Relaxed crystal structures

Sr8LaY7Te4S12 (R3m), relaxed in PBEsol:
{"group": "R3m", "cell": {"a": 8.239, "c": 41.077}, "sites": [["Te", "3a", 0, 0, 0.0035], ["Te", "9b", 0.5104, 0.4896, 0.0007], ["Sr", "3a", 0, 0, 0.3799], ["Y", "9b", 0.5015, 0.4985, 0.3833], ["S", "3a", 0, 0, 0.7511], ["S", "9b", 0.4964, 0.5036, 0.7518], ["La", "3a", 0, 0, 0.1273], ["Sr", "9b", 0.5002, 0.4998, 0.1274], ["S", "3a", 0, 0, 0.5034], ["S", "9b", 0.5049, 0.4951, 0.5029], ["Sr", "3a", 0, 0, 0.874], ["Y", "9b", 0.5003, 0.4997, 0.8731], ["S", "3a", 0, 0, 0.2424], ["S", "9b", 0.4913, 0.5087, 0.2447], ["Y", "3a", 0, 0, 0.6147], ["Sr", "9b", 0.5013, 0.4987, 0.6178]]}
